Relaxed structures from a DFT study of interstitial H near the interface of amorphous HfO2 on amorphous InGa3Zn2O8

They can include metastable forms and reference structures, such as a clean host or a free molecule. Learned potentials proposed many of the starting structures, and made any amorphous part.

A periodic cell (Ga60HHf80In20O320Zn40, charge -1), relaxed in HSE06:
521
Lattice="11 11 0 -11 11 0 0 0 25.96" pbc="T T T"
O -4.723 8.389 0.013
O 6.296 8.373 0
Ga 0.865 4.818 0.186
Ga 0.864 15.845 0.179
O 0.647 1.31 0.363
O 0.645 12.334 0.393
O 4.522 5.75 0.609
Ga 1.814 9.335 0.564
Ga -9.195 9.352 0.56
O -6.708 10.971 0.658
O 4.298 10.976 0.66
O 4.504 16.743 0.73
O 0.538 19.042 0.808
O -0.726 5.828 0.943
O 0.48 8.084 0.865
O -7.558 8.45 0.912
O 3.454 8.444 0.895
O -0.732 16.836 0.943
Zn -6.219 12.869 0.996
Zn 4.762 12.881 0.994
In -1.256 2.424 1.1
In -1.247 13.416 1.099
O -3.278 9.947 1.305
O 7.698 9.961 1.298
O 1.833 5.481 1.648
O -3.819 5.841 1.713
Zn -3.69 11.828 1.697
Zn 7.281 11.845 1.708
O 1.823 16.498 1.667
O -3.792 16.849 1.677
Zn -3.928 7.953 1.787
Zn 7.078 7.955 1.786
In -1.206 9.772 1.831
In 9.767 9.811 1.842
O -9.985 10.355 1.943
O 1.057 10.355 1.951
Ga -6.507 9.76 2.092
Ga 4.498 9.756 2.093
Ga -9.597 12.284 2.125
Ga 1.406 12.277 2.148
O -4.729 13.559 2.126
O 6.215 13.617 2.139
Zn -5.221 15.54 2.076
Zn 5.698 15.575 2.083
O -7.838 12.988 2.19
O 3.156 13.016 2.193
Ga 0.547 6.739 2.264
Ga 0.5 17.761 2.259
O -1.965 18.794 2.341
O 0.544 2.972 2.353
In 3.506 6.704 2.435
O -1.996 7.753 2.361
O 0.596 14.013 2.401
O -2.099 3.723 2.55
Ga -2.094 5.613 2.537
O -1.633 11.83 2.466
O 9.326 11.85 2.478
O -2.096 14.701 2.544
Ga -2.096 16.584 2.522
In 3.452 17.76 2.451
Zn 2.615 14.834 2.702
Zn 2.803 3.818 2.771
O -5.791 8.065 2.861
O 5.217 8.066 2.864
O -5.237 11.016 2.991
O 5.77 11.048 2.988
O 1.767 7.816 3.135
O 1.701 18.841 3.143
O 4.313 4.942 3.216
O 4.219 15.91 3.37
O -0.374 5.759 3.545
O -7.679 10.142 3.464
O 3.348 10.156 3.474
O -0.406 16.768 3.541
Zn -3.42 13.825 3.636
Zn 7.547 13.877 3.616
Ga -9.512 9.645 3.73
Ga 1.529 9.622 3.717
Zn -6.958 11.97 3.723
Zn 4.045 11.998 3.715
Ga 0.164 4.012 3.839
Ga 0.164 15.049 3.896
O -0.71 9.61 3.968
O -0.718 20.639 3.994
O -9.838 11.743 4.08
O 1.171 11.741 4.079
O -2.787 6.025 4.315
O -2.816 17.039 4.272
O 1.92 4.106 4.495
In -1.952 7.94 4.509
Ga -4.248 10.633 4.468
Ga 6.737 10.64 4.476
In -0.909 11.759 4.502
In 10.079 11.791 4.509
In -1.978 18.952 4.49
O 1.897 15.265 4.571
Ga 5.417 7.836 4.717
Ga -5.571 7.882 4.709
O -3.905 8.866 4.678
O 7.08 8.876 4.665
O -2.975 11.958 4.927
O 8.021 11.953 4.947
O 3.454 17.897 4.882
O -0.763 2.971 5.048
O 3.47 6.848 4.976
O -0.754 13.942 5.038
O -4.366 14.557 5.092
O 6.588 14.566 5.085
Ga 3.455 16.056 5.162
O -7.284 12.886 5.32
O 3.677 12.923 5.304
Ga -3.782 16.192 5.543
Ga -3.799 5.191 5.551
Ga 2.915 5.161 5.63
O 1.602 9.302 5.568
O 1.596 20.291 5.584
O -5.118 6.438 5.701
O 5.966 6.477 5.762
O -5.105 11.205 5.983
O 5.872 11.24 5.984
In -9.101 12.246 6.016
In 1.89 12.204 6.029
Zn -5.955 13.991 6.118
Ga 2.751 19.024 6.128
Ga 2.77 8.062 6.162
Zn 5.057 13.894 6.173
O -6.438 8.694 6.33
O 4.583 8.708 6.336
O -1.286 18.887 6.447
H 1.635 5.674 6.466
O -1.246 7.854 6.46
O -0.211 11.297 6.549
O -0.196 0.326 6.566
Zn 0.028 9.29 6.711
Zn -0.005 20.314 6.676
Ga -0.572 3.399 6.822
Ga -3.558 12.117 6.761
Ga 7.451 12.106 6.77
Ga -0.562 14.376 6.808
O 4.072 15.528 6.834
O 4.087 4.524 6.931
Ga -6.272 10.386 7.101
Ga 4.741 10.386 7.119
O 1.062 2.666 7.296
O -3.129 5.216 7.286
O 1.036 13.601 7.324
O -0.458 16.124 7.292
O -3.05 16.174 7.271
Zn -5.34 7.223 7.408
Zn 5.644 7.238 7.442
O -7.99 10.991 7.388
O 3.014 10.973 7.405
O -0.587 5.07 7.533
O -1.929 2.302 7.57
O -4.703 13.331 7.558
O -1.923 13.307 7.573
O 6.32 13.328 7.575
Ga -1.889 17.605 7.62
Ga -1.9 6.609 7.659
O 2.042 18.421 7.709
O 2.023 7.701 7.816
O 8.299 10.747 7.787
O -2.71 10.764 7.787
Zn 1.021 5.934 8.079
O -3.61 7.666 8.232
Ga -1.086 11.612 8.21
Ga 9.904 11.626 8.204
O 7.402 7.641 8.258
Zn 0.924 16.884 8.27
O -5.25 10.399 8.613
O 5.773 10.404 8.62
In -3.302 3.621 8.676
O 0.352 9.88 8.696
In -3.332 14.601 8.669
O 0.396 20.803 8.659
Ga 4.198 4.674 8.832
Ga 4.213 15.668 8.771
O -6.456 6.656 8.885
O 4.539 6.691 8.926
Ga -3.577 9.432 8.856
Ga 7.441 9.414 8.862
Ga -8.812 10.34 8.903
Ga 2.189 10.312 8.922
Zn 1.757 2.66 9.019
Zn 1.777 13.64 9.023
O -0.829 6.976 9.233
Zn -5.549 12.54 9.17
Zn 5.483 12.548 9.189
O -7.248 13.874 9.2
O 3.769 13.877 9.153
O -0.807 17.889 9.205
Ga 2.846 18.388 9.444
Ga 2.846 7.432 9.501
O 2.367 5.503 9.574
O -7.563 9.176 9.592
O -4.992 15.645 9.604
O 6.009 15.636 9.581
O 2.369 16.466 9.597
O 3.457 9.215 9.684
Ga -0.308 8.712 10.024
O -9.064 11.785 9.967
O 1.96 11.775 9.983
O -1.109 12.023 10.04
O 9.902 11.994 10.03
Ga -0.279 19.683 10.008
O 8.954 9.319 10.128
O -2.087 9.373 10.139
O -3.841 13.056 10.085
O 7.191 13.073 10.089
In -4.682 6.647 10.194
In 6.319 6.66 10.209
O -2.146 15.163 10.437
O -2.139 4.182 10.452
O -4.598 8.835 10.484
O 6.434 8.852 10.497
O 1.323 7.866 10.631
O 1.328 18.827 10.599
Ga -1.436 5.89 10.658
Ga -6.152 9.895 10.674
Ga 4.886 9.92 10.714
Ga -1.453 16.867 10.672
O 1.113 3.166 10.759
O -6.188 11.712 10.774
O 4.864 11.741 10.803
O 1.113 14.152 10.755
Ga -2.708 11.942 11.009
Ga 8.312 11.958 11.017
Zn -10.523 11.453 11.138
Zn 0.472 11.464 11.131
O -2.858 6.869 11.17
In -7.695 13.017 11.206
In 3.319 12.999 11.205
O -2.852 17.861 11.181
Ga 1.825 4.844 11.36
Ga 1.836 15.806 11.398
Zn -3.783 14.484 11.547
Zn 7.246 14.5 11.562
O 3.508 4.055 11.688
O -0.026 5.348 11.691
Ga -3.07 8.822 11.676
Ga 7.965 8.817 11.682
O 3.527 15.022 11.694
O -0.03 16.33 11.685
O -5.914 6.673 11.874
O 5.09 6.696 11.894
O 0.06 9.623 11.859
O 0.096 20.609 11.854
In -0.714 3.165 12.038
In -0.732 14.151 12.016
O -3.337 10.706 12.213
O 7.718 10.699 12.21
O -6.494 9.377 12.387
O 4.591 9.431 12.44
Ga 4.709 5.076 12.532
Ga 1.122 8.062 12.505
O -2.645 13.114 12.493
O 8.367 13.119 12.504
Ga 4.721 16.058 12.529
Ga 1.138 19.046 12.489
O -0.008 1.304 12.822
O 2.102 6.341 12.825
O -0.004 12.313 12.827
O 2.108 17.333 12.816
O -8.179 11.97 12.925
O 2.819 11.964 12.931
O -4.802 15.111 12.97
O 6.216 15.113 12.982
Zn -5.315 8.067 13.187
Zn 5.717 8.071 13.214
O 1.29 14.742 13.333
O 1.264 3.727 13.355
O -0.407 7.426 13.425
O -3.411 8.259 13.364
O 7.622 8.258 13.371
O -0.401 18.417 13.404
Zn -0.619 10.438 13.471
Zn 10.386 10.424 13.466
Zn -7.551 10.238 13.626
Zn 3.456 10.24 13.642
O -1.298 4.22 13.808
O -1.284 15.203 13.802
Hf 0.256 5.535 13.869
Hf 0.253 16.531 13.86
Hf 1.567 1.953 14.106
O 2.116 8.639 14.053
Hf -3.587 11.808 14.084
Hf 7.422 11.808 14.09
Hf 1.573 12.969 14.097
O 2.109 19.626 14.057
O 4.292 5.253 14.379
O 4.293 16.248 14.374
Zn -2.079 7.49 14.523
Zn -2.066 18.474 14.536
Hf 3.179 6.94 14.706
O -2.08 10.689 14.73
O 8.928 10.688 14.732
O -5.265 13.024 14.714
O 5.739 13.027 14.718
Hf 3.178 17.934 14.703
O -6.079 7.943 14.97
O 4.925 7.944 14.982
Hf -5.275 15.017 15.041
Hf 5.726 15.018 15.049
O -10.472 10.784 15.061
O 0.517 10.775 15.07
O -4.874 10.618 15.275
O 6.132 10.623 15.285
O -2.515 13.139 15.33
O 8.486 13.138 15.336
O 1.661 5.7 15.364
O 1.659 16.69 15.357
O -7.703 10.592 15.526
O 3.299 10.595 15.541
O -7.959 13.451 15.502
O 3.044 13.459 15.501
O -3.684 5.057 15.6
O -0.921 5.951 15.62
O -3.682 16.055 15.582
O -0.925 16.953 15.605
O 0.423 2.175 15.773
Hf -1.87 4.099 15.803
O 0.425 13.174 15.764
Hf -1.872 15.096 15.793
Hf -1.056 11.847 16.107
Hf 9.948 11.847 16.11
Hf -6.391 11.986 16.116
Hf 4.608 11.992 16.118
O -3.037 7.904 16.153
Hf -9.423 9.458 16.154
Hf 1.575 9.46 16.162
O -3.042 18.903 16.157
Hf -4.834 8.857 16.43
Hf 6.166 8.861 16.44
O 2.713 7.689 16.599
O 2.709 18.678 16.597
O -0.002 8.11 16.722
O -0.002 19.108 16.709
O -5.586 14.932 17.028
O 5.408 14.934 17.038
O -0.044 15.114 17.041
O -0.046 4.108 17.051
Hf 0.673 6.198 17.078
Hf 0.679 17.2 17.071
Hf 1.833 2.982 17.156
Hf 1.83 13.984 17.152
O -5.513 7.173 17.549
O -0.91 10.384 17.508
O 10.107 10.38 17.501
O 5.486 7.175 17.554
O -5.05 12.193 17.618
O 5.94 12.195 17.626
O -2.558 4.266 17.716
Hf -1.867 8.489 17.75
O -2.556 15.272 17.703
Hf -1.865 19.492 17.745
Hf -4.156 5.606 17.812
Hf -4.153 16.611 17.803
O -1.473 1.824 17.889
O -6.061 9.695 17.921
O -3.52 9.679 17.914
O 4.944 9.692 17.939
O 7.487 9.688 17.916
O -8.842 10.087 17.895
O 2.144 10.104 17.898
O -1.474 12.834 17.882
O -7.498 12.869 17.888
O 3.491 12.871 17.892
O 2.171 4.826 18.003
O 2.172 15.825 18.005
Hf -7.314 8.07 18.434
Hf 3.685 8.064 18.44
O 1.057 1.768 18.561
O 1.042 12.78 18.564
O -2.764 6.834 18.68
O -2.756 17.838 18.672
Hf -5.716 13.827 18.804
Hf 5.271 13.826 18.811
Hf -0.944 3.637 18.899
O -0.25 5.752 18.908
Hf -0.942 14.645 18.891
O -0.242 16.757 18.901
O 1.656 7.506 18.986
O 1.663 18.507 18.986
Hf -4.592 10.927 19.223
Hf 6.402 10.926 19.227
Hf -0.927 11.425 19.254
Hf 10.074 11.409 19.256
Hf -8.322 11.492 19.317
Hf 2.661 11.499 19.324
O 6.081 15.743 19.431
O -4.929 15.753 19.411
O -0.858 19.431 19.542
O -0.87 8.419 19.552
O 3.826 6.431 19.664
O 3.835 17.436 19.668
O -4.083 13.084 19.803
O 6.905 13.081 19.809
Hf 1.776 5.616 19.915
Hf 1.779 16.618 19.916
O -6.368 11.919 19.984
O 4.615 11.928 19.992
O -7.735 9.405 20.092
O 3.254 9.409 20.089
O -2.632 10.797 20.12
O 8.362 10.799 20.119
O -10.217 10.778 20.174
O 0.771 10.774 20.173
O -2.149 15.516 20.243
O 0.732 3.887 20.311
O -2.142 4.509 20.27
O 0.722 14.9 20.322
Hf -1.542 6.489 20.442
O -6.803 14.427 20.432
O 4.184 14.436 20.438
Hf -1.536 17.492 20.432
O -1.122 2.067 20.454
Hf 0.961 8.76 20.513
O -1.139 13.082 20.462
Hf 0.971 19.763 20.511
O -4.853 9.739 20.933
O 6.143 9.755 20.948
O -8.624 12.595 21.129
O 2.347 12.609 21.137
Hf 4.733 5.311 21.18
Hf 4.73 16.318 21.184
O 0.406 6.778 21.262
O -2.941 7.676 21.324
Hf -3.384 14.254 21.284
Hf 7.586 14.264 21.285
O 0.414 17.788 21.262
O -2.933 18.689 21.302
Hf 0.571 2.277 21.518
Hf 0.547 13.301 21.543
O 2.651 5.576 21.736
O 2.653 16.587 21.742
Hf -2.89 9.618 21.806
Hf 8.11 9.624 21.808
Hf -6.624 9.043 21.866
Hf 4.366 9.046 21.861
O -0.721 9.455 21.938
O -0.728 20.475 21.928
O -4.375 4.907 21.985
O -5.711 7.176 22.01
O 5.296 7.184 21.98
Hf -6.78 13.005 22.003
Hf 4.197 13.004 22.003
O -4.362 15.899 21.958
O 2.277 8.424 22.138
O 2.284 19.432 22.145
O -1.864 16.698 22.442
O -1.874 5.707 22.483
O -6.759 10.956 22.525
O 4.213 10.966 22.521
O -4.765 13.138 22.507
O 6.21 13.149 22.511
O -2.318 2.802 22.924
O -2.302 13.82 22.939
O -6.751 14.965 22.892
O 4.228 14.967 22.903
Hf -3.759 17.669 22.918
Hf -3.768 6.676 22.951
O 0.465 3.453 23.116
Hf 1.626 6.751 23.068
O 0.464 14.473 23.139
Hf 1.632 17.761 23.071
O 0.436 0.92 23.223
O 0.424 11.929 23.242
O -3.819 8.71 23.476
O 7.211 8.694 23.482
O -2.321 10.735 23.486
O 8.677 10.744 23.496
Hf -0.329 10.135 23.745
Hf -0.336 21.143 23.739
Hf -1.337 4.351 23.852
Hf -1.358 15.391 23.879
O 0.345 8.191 23.982
O -6.724 8.916 24.012
O 4.277 8.931 23.993
O -7.832 12.696 24.013
O 3.158 12.705 24.026
O 0.321 19.195 23.956
O 5.814 5.979 24.405
O 3.11 6.362 24.364
Hf -3.897 13.202 24.412
Hf 7.092 13.208 24.408
O 3.103 17.357 24.401
O 0.306 5.772 24.507
O -5.211 5.963 24.47
O 0.315 16.787 24.51
Hf -7.069 10.852 24.558
Hf 3.921 10.855 24.559
Hf 1.272 2.164 24.659
O -2.54 6.632 24.741
O -4.915 11.304 24.698
O 6.08 11.306 24.685
Hf 1.262 13.178 24.673
O -2.496 17.551 24.696
Hf 4.138 4.487 24.787
Hf 4.137 15.484 24.783
O -2.981 3.951 25.019
O -9.065 10.277 24.959
O 1.928 10.279 24.97
O -2.985 14.934 25.047
Hf -3.494 9.939 25.14
Hf 7.496 9.941 25.14
Hf 4.643 7.45 25.329
O 2.325 3.812 25.439
Hf -0.803 7.338 25.399
Hf -6.371 7.454 25.36
O -5.586 13.998 25.405
O 5.412 14.004 25.404
Hf -0.806 18.355 25.392
O -0.333 3.476 25.521
O -1.393 9.401 25.496
O -0.334 14.493 25.534
O 2.326 14.821 25.467
O -1.397 20.401 25.507
Zn -3.78 5.499 25.807
Zn -3.806 16.506 25.773
O -2.767 12.29 25.873
O 8.207 12.316 25.893
